Relaxed crystal structures

Ag2Al2SeS3 (C2), relaxed in r2SCAN+rVV10:
{"group": "C2", "cell": {"a": 12.019, "b": 5.72, "c": 5.831, "beta": 119.87}, "sites": [["Ag", "4c", 0.135, 0, 0.8978], ["Al", "4c", 0.1265, 0.5182, 0.3716], ["S", "2a", 0, 0.7224, 0], ["S", "4c", 0.2492, 0.7676, 0.7019], ["Se", "2b", 0, 0.2943, 0.5]]}
